Relaxed crystal structures

Cu3AsSeS3 (Cm), relaxed in r2SCAN:
{"group": "Cm", "cell": {"a": 7.575, "b": 7.509, "c": 6.509, "beta": 125.25}, "sites": [["Cu", "2a", 0, 0, 0], ["Cu", "4b", 0.0046, 0.2646, 0.5262], ["As", "2a", 0.4894, 0, 0.0105], ["Se", "2a", 0.8767, 0, 0.2711], ["S", "2a", 0.3696, 0, 0.26], ["S", "4b", 0.3698, 0.2468, 0.7586]]}

TiCuSiAs (P4/nmm), relaxed in r2SCAN:
{"group": "P4/nmm", "origin": 2, "cell": {"a": 3.533, "c": 9.339}, "sites": [["Ti", "2c", 0.25, 0.25, 0.285], ["Cu", "2a", 0.75, 0.25, 0], ["Si", "2b", 0.75, 0.25, 0.5], ["As", "2c", 0.25, 0.25, 0.8108]]}

TiCuSiAs (P4/nmm), relaxed in PBEsol:
{"group": "P4/nmm", "origin": 2, "cell": {"a": 3.527, "c": 9.115}, "sites": [["Ti", "2c", 0.25, 0.25, 0.2815], ["Cu", "2a", 0.75, 0.25, 0], ["Si", "2b", 0.75, 0.25, 0.5], ["As", "2c", 0.25, 0.25, 0.8079]]}

BaCu3As2 (C2/m), relaxed in r2SCAN:
{"group": "C2/m", "cell": {"a": 15.667, "b": 4.076, "c": 7.927, "beta": 113.1}, "sites": [["Ba", "4i", 0.1379, 0, 0.0534], ["Cu", "4i", 0.0536, 0, 0.4087], ["Cu", "4i", 0.3083, 0, 0.5434], ["Cu", "4i", 0.4103, 0, 0.3752], ["As", "4i", 0.1962, 0, 0.6824], ["As", "4i", 0.4761, 0, 0.7617]]}

Ba3Cu4As4 (C2/m), relaxed in r2SCAN:
{"group": "C2/m", "cell": {"a": 25.205, "b": 4.273, "c": 4.893, "beta": 97.85}, "sites": [["Ba", "2a", 0, 0, 0], ["Ba", "4i", 0.3464, 0, 0.8896], ["Cu", "4i", 0.0952, 0, 0.5672], ["Cu", "4i", 0.2616, 0, 0.371], ["As", "4i", 0.1915, 0, 0.6691], ["As", "4i", 0.4479, 0, 0.4621]]}

Ba3Cu4As4 (Immm), relaxed in r2SCAN:
{"group": "Immm", "cell": {"a": 14.892, "b": 6.829, "c": 4.764}, "sites": [["Ba", "2d", 0.5, 0, 0.5], ["Ba", "4e", 0.1362, 0, 0], ["Cu", "8n", 0.3388, 0.1802, 0], ["As", "4f", 0.2184, 0.5, 0], ["As", "4h", 0, 0.1833, 0.5]]}

Ba3Cu4As4 (C2/m), relaxed in r2SCAN:
{"group": "I2/m", "cell": {"a": 16.757, "b": 4.324, "c": 7.535, "beta": 103.59}, "sites": [["Ba", "2a", 0, 0, 0], ["Ba", "4i", 0.1391, 0, 0.5374], ["Cu", "4i", 0.3646, 0, 0.6145], ["Cu", "4i", 0.2862, 0, 0.3002], ["As", "4i", 0.2035, 0, -0.0015], ["As", "4i", 0.504, 0, 0.1686]]}
